Relaxed structures: Pna21 ZnCl2(010) on P-3m1 SrMg2As2(10-11)

3 cells of ZnCl2(010) on 3 of SrMg2As2(10-11), with [10-1] along [2-1-1-3]; the film is strained by −1.4% and −3.7% in the plane and +3.5% along its normal. The learned potential PET-MAD placed the film on the substrate, for up to three pairs of terminations. DFT then relaxed up to 6 Å on each side of the interface, with the rest of the substrate held and the rest of the film rigid, and the same atoms of each slab alone.

The interface (36 As, 60 Cl, 36 Mg, 18 Sr and 30 Zn atoms), relaxed in r2SCAN+rVV10:
180
Lattice="2.201 8.3142 0 -13.2059 0 0 0 0 51.84" pbc="T T F"
Mg -11.007 4.292 6.666
Mg -6.605 4.292 6.666
Mg -2.203 4.292 6.666
As -8.805 5.594 7.078
As -4.403 5.594 7.078
As -0.001 5.594 7.078
Sr -11.007 7.932 7.345
Sr -6.605 7.932 7.345
Sr -2.203 7.932 7.345
As -11.007 1.861 7.578
As -6.605 1.861 7.578
As -2.203 1.861 7.578
Mg -8.805 3.102 8.416
Mg -4.403 3.102 8.416
Mg -0.001 3.102 8.416
Mg -8.805 6.01 9.724
Mg -4.403 6.01 9.724
Mg -0.001 6.01 9.724
As -11.007 7.331 10.472
As -6.605 7.331 10.472
As -2.203 7.331 10.472
Sr -11.007 1.328 10.745
Sr -6.605 1.328 10.745
Sr -2.203 1.328 10.745
As -8.805 3.625 11.014
As -4.403 3.625 11.014
As -0.001 3.625 11.014
Mg -11.005 4.927 11.735
Mg -6.603 4.927 11.735
Mg -2.201 4.927 11.735
Mg -11.005 7.78 13.123
Mg -6.603 7.78 13.123
Mg -2.201 7.78 13.123
As -11.005 0.765 13.883
As -6.603 0.765 13.883
As -2.201 0.765 13.883
Sr -8.804 3.07 14.123
Sr -4.402 3.07 14.123
Sr 0 3.07 14.123
As -11.005 5.376 14.364
As -6.603 5.376 14.364
As -2.201 5.376 14.364
Mg -8.804 6.675 15.123
Mg -4.402 6.675 15.123
Mg 0 6.675 15.123
Mg -11.005 1.213 16.511
Mg -6.603 1.213 16.511
Mg -2.201 1.213 16.511
As -8.804 2.513 17.271
As -4.402 2.513 17.271
As 0 2.513 17.271
Sr -11.005 4.818 17.511
Sr -6.603 4.818 17.511
Sr -2.201 4.818 17.511
As -8.804 7.124 17.751
As -4.402 7.124 17.751
As 0 7.124 17.751
Mg -8.804 0.109 18.511
Mg -4.402 0.109 18.511
Mg 0 0.109 18.511
Mg -8.804 2.961 19.899
Mg -4.402 2.961 19.899
Mg 0 2.961 19.899
As -2.196 4.253 20.605
As -10.992 4.286 20.671
As -6.638 4.24 20.754
Sr -0.023 6.563 20.836
Sr -4.383 6.533 20.929
Sr -8.812 6.57 20.892
As -4.404 0.546 21.139
As 0.018 0.551 21.089
As -8.802 0.532 21.153
Mg -6.592 1.8 21.872
Mg -2.206 1.848 21.865
Mg -10.985 1.868 21.892
Mg -2.171 4.642 23.248
Mg -11.111 4.615 23.35
Mg -6.532 4.758 23.397
As -0.023 6.031 23.864
As -4.362 5.989 24.049
Sr 2.123 8.293 24.084
As -8.841 6.05 24.3
Sr -6.538 8.268 24.299
As -2.173 2.257 24.448
Sr -2.189 8.253 24.386
As -10.946 2.277 24.486
As -6.54 2.278 24.569
Mg -4.248 3.629 25.217
Mg -8.859 3.571 25.325
Mg 0.03 2.733 25.792
Zn -0.335 5.992 26.166
Zn -9.251 6.876 26.569
Cl -12.927 0.47 26.909
Zn -6.805 1.982 26.952
Cl -11.381 5.566 27.15
Cl -1.89 7.222 27.128
Cl -8.843 0.363 27.188
Cl -8.006 3.846 27.546
Cl -4.143 3.553 27.598
Cl -0.789 3.873 27.84
Cl -6.085 1.027 28.907
Cl -8.914 6.753 28.873
Zn 1.054 4.523 29.053
Zn -4.064 1.994 29.223
Cl -10.729 2.793 29.224
Zn -6.856 7.587 29.189
Cl -5.263 6.021 29.318
Cl -2.261 0.65 29.388
Cl 1.077 5.782 30.901
Cl -7.642 3.777 31.142
Zn -5.572 4.724 31.132
Zn -0.405 7.536 31.103
Cl -8.933 0.374 31.162
Cl -3.967 3.134 31.2
Cl -2.443 6.547 31.159
Cl -12.678 0.748 31.294
Zn -10.668 1.799 31.251
Cl -2.498 0.299 33.108
Zn -0.547 1.464 33.13
Cl -10.568 3.071 33.108
Zn -8.617 4.236 33.13
Cl -5.432 5.842 33.108
Zn -3.482 7.007 33.13
Cl -6.072 0.923 33.15
Cl -0.937 3.695 33.15
Cl -9.007 6.466 33.15
Cl -12.676 0.923 35.048
Cl -7.54 3.694 35.048
Cl -2.405 6.465 35.048
Cl -9.098 0.299 35.091
Zn -7.149 1.465 35.068
Cl -3.963 3.07 35.091
Zn -2.013 4.236 35.068
Cl 1.173 5.842 35.091
Zn -10.083 7.008 35.068
Cl -6.119 0.91 37.007
Zn -4.079 1.911 37.032
Cl -0.984 3.682 37.007
Zn 1.057 4.683 37.032
Cl -9.054 6.453 37.007
Zn -7.013 7.454 37.032
Cl -2.459 0.334 37.051
Cl -10.53 3.106 37.051
Cl -5.394 5.877 37.051
Cl -9.055 0.333 38.949
Cl -3.919 3.104 38.949
Cl 1.216 5.875 38.949
Cl -12.719 0.909 38.992
Zn -10.678 1.907 38.965
Cl -7.583 3.68 38.992
Zn -5.542 4.678 38.965
Cl -2.448 6.452 38.992
Zn -0.406 7.45 38.965
Cl -2.48 0.296 40.906
Zn -0.545 1.494 40.921
Cl -10.551 3.067 40.906
Zn -8.615 4.265 40.921
Cl -5.415 5.839 40.906
Zn -3.48 7.037 40.921
Cl -6.053 0.95 41.011
Cl -0.917 3.721 41.011
Cl -8.988 6.493 41.011
Cl -12.665 0.953 42.837
Cl -7.529 3.724 42.837
Cl -2.393 6.495 42.837
Cl -9.049 0.247 42.923
Zn -7.151 1.49 42.945
Cl -3.913 3.019 42.923
Zn -2.015 4.261 42.945
Cl 1.222 5.79 42.923
Zn -10.085 7.032 42.945
Zn -3.855 1.278 44.362
Zn -11.926 4.049 44.362
Zn -6.79 6.821 44.362
Cl -6.035 1.014 44.866
Cl -0.899 3.786 44.866
Cl -8.97 6.557 44.866
Cl -2.234 0.209 45.156
Cl -10.304 2.981 45.156
Cl -5.169 5.752 45.156

The strained slab of Pna21 ZnCl2(010) alone (60 Cl and 30 Zn atoms), relaxed in r2SCAN+rVV10:
90
Lattice="2.201 8.3142 0 -13.2059 0 0 0 0 32" pbc="T T F"
Cl -12.655 1.151 6.914
Cl -7.519 3.923 6.914
Cl -2.384 6.694 6.915
Cl -8.975 0.332 7.218
Cl -3.84 3.103 7.218
Cl 1.296 5.875 7.218
Zn -7.541 1.986 7.725
Zn -2.406 4.757 7.726
Zn -10.476 7.529 7.726
Cl -6.117 0.981 9.149
Zn -4.043 1.906 9.123
Cl -0.981 3.751 9.149
Zn 1.092 4.678 9.123
Cl -9.052 6.523 9.149
Zn -6.978 7.449 9.123
Cl -2.407 0.333 9.224
Cl -10.478 3.104 9.224
Cl -5.342 5.876 9.224
Cl -9.016 0.336 11.06
Zn -10.65 1.901 11.133
Cl -3.881 3.108 11.06
Zn -5.515 4.672 11.133
Cl 1.255 5.879 11.06
Zn -0.379 7.443 11.133
Cl -12.708 0.929 11.152
Cl -7.573 3.701 11.152
Cl -2.437 6.472 11.152
Cl -2.489 0.306 13.069
Cl -6.064 0.93 13.111
Zn -0.539 1.471 13.091
Cl -10.56 3.078 13.069
Cl -0.928 3.702 13.111
Zn -8.609 4.243 13.091
Cl -5.424 5.849 13.069
Cl -8.999 6.473 13.111
Zn -3.473 7.014 13.091
Cl -12.668 0.93 15.008
Zn -7.14 1.472 15.029
Cl -7.532 3.701 15.008
Zn -2.005 4.243 15.029
Cl -2.397 6.472 15.008
Zn -10.075 7.015 15.029
Cl -9.09 0.306 15.052
Cl -3.955 3.077 15.052
Cl 1.181 5.849 15.052
Cl -2.451 0.341 17.012
Cl -6.111 0.917 16.968
Zn -4.07 1.918 16.993
Cl -10.521 3.113 17.012
Cl -0.975 3.689 16.968
Zn 1.065 4.689 16.993
Cl -5.386 5.884 17.012
Cl -9.046 6.46 16.968
Zn -7.005 7.461 16.993
Cl -9.047 0.34 18.91
Zn -10.669 1.914 18.926
Cl -3.911 3.111 18.91
Zn -5.534 4.685 18.926
Cl 1.225 5.882 18.91
Zn -0.398 7.457 18.926
Cl -12.711 0.916 18.952
Cl -7.575 3.688 18.952
Cl -2.44 6.459 18.952
Cl -2.472 0.303 20.867
Zn -0.537 1.501 20.882
Cl -10.542 3.074 20.867
Zn -8.607 4.272 20.882
Cl -5.407 5.846 20.867
Zn -3.471 7.043 20.882
Cl -6.045 0.957 20.972
Cl -0.909 3.728 20.972
Cl -8.979 6.5 20.972
Cl -12.656 0.96 22.798
Cl -7.521 3.731 22.798
Cl -2.385 6.503 22.798
Cl -9.041 0.254 22.884
Zn -7.143 1.497 22.906
Cl -3.905 3.026 22.884
Zn -2.007 4.268 22.906
Cl 1.231 5.797 22.884
Zn -10.077 7.039 22.906
Zn -3.847 1.285 24.323
Zn -11.917 4.056 24.323
Zn -6.782 6.827 24.323
Cl -6.027 1.022 24.827
Cl -0.891 3.793 24.827
Cl -8.961 6.564 24.827
Cl -2.226 0.216 25.117
Cl -10.296 2.987 25.117
Cl -5.16 5.759 25.117

The interface (36 As, 60 Cl, 36 Mg, 18 Sr and 30 Zn atoms), relaxed in r2SCAN+rVV10:
180
Lattice="2.201 8.3142 0 -13.2059 0 0 0 0 53.76" pbc="T T F"
Mg -11.007 4.292 7.366
Mg -6.605 4.292 7.366
Mg -2.203 4.292 7.366
As -8.805 5.594 7.778
As -4.403 5.594 7.778
As -0.001 5.594 7.778
Sr -11.007 7.932 8.044
Sr -6.605 7.932 8.044
Sr -2.203 7.932 8.044
As -11.007 1.861 8.277
As -6.605 1.861 8.277
As -2.203 1.861 8.277
Mg -8.805 3.102 9.116
Mg -4.403 3.102 9.116
Mg -0.001 3.102 9.116
Mg -8.805 6.01 10.423
Mg -4.403 6.01 10.423
Mg -0.001 6.01 10.423
As -11.007 7.331 11.171
As -6.605 7.331 11.171
As -2.203 7.331 11.171
Sr -11.007 1.328 11.444
Sr -6.605 1.328 11.444
Sr -2.203 1.328 11.444
As -8.805 3.625 11.713
As -4.403 3.625 11.713
As -0.001 3.625 11.713
Mg -11.005 4.927 12.435
Mg -6.603 4.927 12.435
Mg -2.201 4.927 12.435
Mg -11.005 7.78 13.823
Mg -6.603 7.78 13.823
Mg -2.201 7.78 13.823
As -11.005 0.765 14.582
As -6.603 0.765 14.582
As -2.201 0.765 14.582
Sr -8.804 3.07 14.823
Sr -4.402 3.07 14.823
Sr 0 3.07 14.823
As -11.005 5.376 15.063
As -6.603 5.376 15.063
As -2.201 5.376 15.063
Mg -8.804 6.675 15.822
Mg -4.402 6.675 15.822
Mg 0 6.675 15.822
Mg -11.005 1.213 17.211
Mg -6.603 1.213 17.211
Mg -2.201 1.213 17.211
As -8.804 2.513 17.97
As -4.402 2.513 17.97
As 0 2.513 17.97
Sr -11.005 4.818 18.21
Sr -6.603 4.818 18.21
Sr -2.201 4.818 18.21
As -8.804 7.124 18.451
As -4.402 7.124 18.451
As 0 7.124 18.451
Mg -8.804 0.109 19.21
Mg -4.402 0.109 19.21
Mg 0 0.109 19.21
Mg -8.804 2.961 20.598
Mg -4.402 2.961 20.598
Mg 0 2.961 20.598
As -10.995 4.272 21.309
As -6.624 4.277 21.323
As -2.197 4.228 21.369
Sr -8.806 6.578 21.56
Sr -4.4 6.567 21.597
Sr -0.01 6.565 21.605
As -8.797 0.545 21.854
As -4.404 0.565 21.87
As -0.003 0.552 21.855
Mg -2.209 1.837 22.571
Mg -10.992 1.852 22.583
Mg -6.601 1.878 22.626
Mg -11.096 4.692 23.907
Mg -6.551 4.712 23.939
Mg -2.181 4.812 23.978
As -8.855 5.964 24.726
As -4.403 6.045 24.665
As 0.008 6.058 24.721
Sr -0.049 0.005 25.01
Sr -6.548 8.297 25.043
Sr -2.253 8.261 25.123
As -11.038 2.262 25.166
As -6.585 2.366 25.242
As -2.221 2.351 25.326
Mg -8.861 3.437 25.86
Mg -4.467 3.77 25.933
Mg 0.143 3.757 25.938
Zn -8.896 6.196 27.076
Zn -1.885 2.518 27.693
Cl -6.601 6.142 27.66
Cl -10.78 7.35 27.889
Cl -2.957 8.131 27.931
Cl -8.651 1.028 28.258
Cl 0.043 3.602 28.31
Cl -3.552 4.218 28.302
Cl -9.454 4.212 28.406
Zn -5.001 7.577 28.508
Cl -2.186 1.165 29.538
Zn -8.327 2.707 29.771
Zn -0.288 0.051 29.932
Cl -6.289 3.606 30.113
Cl -11.53 1.144 30.205
Cl -1.177 6.351 30.161
Zn -3.19 5.372 30.274
Cl -4.848 6.855 30.646
Cl -8.633 1.821 31.849
Cl 1.842 7.074 31.801
Zn -10.435 0.411 32.045
Cl -4.912 0.819 32.117
Zn -5.297 3.044 32.081
Cl 0.311 3.681 32.098
Cl -3.233 4.006 32.066
Zn -0.1 5.907 32.087
Cl -7.872 6.491 32.13
Zn -3.786 0.35 34.02
Cl -11.464 0.892 33.999
Cl -1.836 1.516 34.043
Zn -11.856 3.121 34.02
Cl -6.328 3.663 33.999
Cl -9.906 4.287 34.043
Zn -6.72 5.892 34.02
Cl -1.193 6.435 33.999
Cl -4.77 7.058 34.043
Cl -4.815 0.904 35.959
Cl -8.475 1.48 36.003
Zn -1.72 2.675 35.984
Cl 0.321 3.676 35.959
Cl -3.339 4.252 36.003
Zn -9.79 5.446 35.984
Cl -7.75 6.447 35.959
Cl 1.797 7.023 36.003
Zn -4.655 8.218 35.984
Cl -11.421 0.905 37.943
Cl -1.879 1.482 37.901
Zn -8.327 2.679 37.917
Cl -6.285 3.677 37.943
Cl -9.95 4.253 37.901
Zn -3.191 5.45 37.917
Cl -1.15 6.448 37.943
Cl -4.814 7.025 37.901
Zn 1.945 8.222 37.917
Zn -10.387 0.35 39.878
Cl -4.862 0.891 39.898
Cl -8.437 1.515 39.856
Zn -5.252 3.122 39.878
Cl 0.274 3.663 39.898
Cl -3.301 4.287 39.856
Zn -0.116 5.893 39.878
Cl -7.797 6.434 39.898
Cl 1.835 7.058 39.856
Zn -3.798 0.353 41.825
Cl -11.471 0.891 41.792
Zn -11.868 3.125 41.825
Cl -6.335 3.662 41.792
Zn -6.733 5.896 41.825
Cl -1.199 6.434 41.792
Cl -1.889 1.587 41.908
Cl -9.959 4.359 41.908
Cl -4.823 7.13 41.908
Zn -6.944 0.024 43.842
Cl -4.804 0.841 43.8
Zn -1.808 2.796 43.842
Cl 0.332 3.613 43.8
Zn -9.879 5.567 43.842
Cl -7.739 6.384 43.8
Cl -8.575 1.565 43.886
Cl -3.439 4.337 43.886
Cl 1.696 7.108 43.886
Zn 0.037 0.342 45.453
Zn -8.033 3.113 45.453
Zn -2.897 5.885 45.453
Cl -1.831 1.532 45.743
Cl -9.901 4.304 45.743
Cl -4.766 7.075 45.743
Cl -11.28 0.427 46.378
Cl -6.144 3.198 46.378
Cl -1.009 5.969 46.378

The strained slab of Pna21 ZnCl2(010) alone (60 Cl and 30 Zn atoms), relaxed in r2SCAN+rVV10:
90
Lattice="2.201 8.3142 0 -13.2059 0 0 0 0 33.6" pbc="T T F"
Cl -4.09 7.308 6.875
Cl -7.466 6.205 7.94
Cl 0.543 3.32 8.145
Zn -5.576 7.686 8.349
Cl -8.691 1.477 8.455
Cl -3.321 4.235 8.548
Cl -11.233 7.061 8.525
Zn -1.406 3.175 8.914
Zn -9.344 5.985 8.998
Cl -2.021 1.493 10.323
Zn -8.341 2.6 10.355
Cl -6.28 3.565 10.435
Cl -9.861 4.335 10.39
Zn -3.37 5.575 10.384
Cl -1.203 6.376 10.441
Zn 1.837 8.311 10.441
Cl -11.431 0.814 10.5
Cl -4.961 7.135 10.515
Cl -3.375 4.342 12.328
Cl 1.739 7.081 12.347
Cl -8.5 1.571 12.378
Zn -5.284 3.11 12.422
Cl 0.258 3.644 12.444
Zn -0.198 5.872 12.407
Zn -10.398 0.338 12.459
Cl -4.893 0.874 12.472
Cl -7.853 6.414 12.478
Zn -3.812 0.329 14.377
Cl -11.49 0.872 14.357
Cl -1.862 1.495 14.401
Zn -11.882 3.101 14.377
Cl -6.355 3.643 14.357
Cl -9.932 4.267 14.401
Zn -6.747 5.872 14.377
Cl -1.219 6.414 14.357
Cl -4.797 7.038 14.401
Cl -4.841 0.884 16.317
Zn -1.746 2.654 16.341
Cl 0.295 3.655 16.317
Zn -9.817 5.426 16.341
Cl -7.776 6.427 16.317
Zn -4.681 8.197 16.341
Cl -8.501 1.46 16.361
Cl -3.365 4.231 16.361
Cl 1.77 7.003 16.361
Cl -11.447 0.885 18.301
Cl -1.906 1.461 18.259
Zn -8.353 2.659 18.275
Cl -6.312 3.656 18.301
Cl -9.976 4.233 18.259
Zn -3.217 5.43 18.275
Cl -1.176 6.428 18.301
Cl -4.84 7.004 18.259
Zn 1.918 8.201 18.275
Zn -10.414 0.33 20.236
Cl -8.463 1.495 20.214
Zn -5.278 3.101 20.236
Cl -3.327 4.266 20.214
Zn -0.142 5.872 20.236
Cl 1.809 7.037 20.214
Cl -4.888 0.871 20.256
Cl 0.248 3.642 20.256
Cl -7.823 6.413 20.256
Cl -11.497 0.871 22.15
Cl -6.361 3.642 22.15
Cl -1.226 6.413 22.15
Zn -3.824 0.333 22.183
Zn -11.894 3.104 22.183
Zn -6.759 5.876 22.183
Cl -1.915 1.567 22.266
Cl -9.985 4.338 22.266
Cl -4.849 7.11 22.266
Zn -6.97 0.004 24.2
Cl -4.83 0.821 24.158
Cl -8.601 1.545 24.244
Zn -1.835 2.775 24.2
Cl 0.305 3.592 24.158
Cl -3.466 4.316 24.244
Zn -9.905 5.547 24.2
Cl -7.765 6.364 24.158
Cl 1.67 7.087 24.244
Zn 0.011 0.321 25.811
Zn -8.059 3.093 25.811
Zn -2.923 5.864 25.811
Cl -1.857 1.512 26.101
Cl -9.928 4.283 26.101
Cl -4.792 7.055 26.101
Cl -11.306 0.406 26.735
Cl -6.171 3.178 26.735
Cl -1.035 5.949 26.735
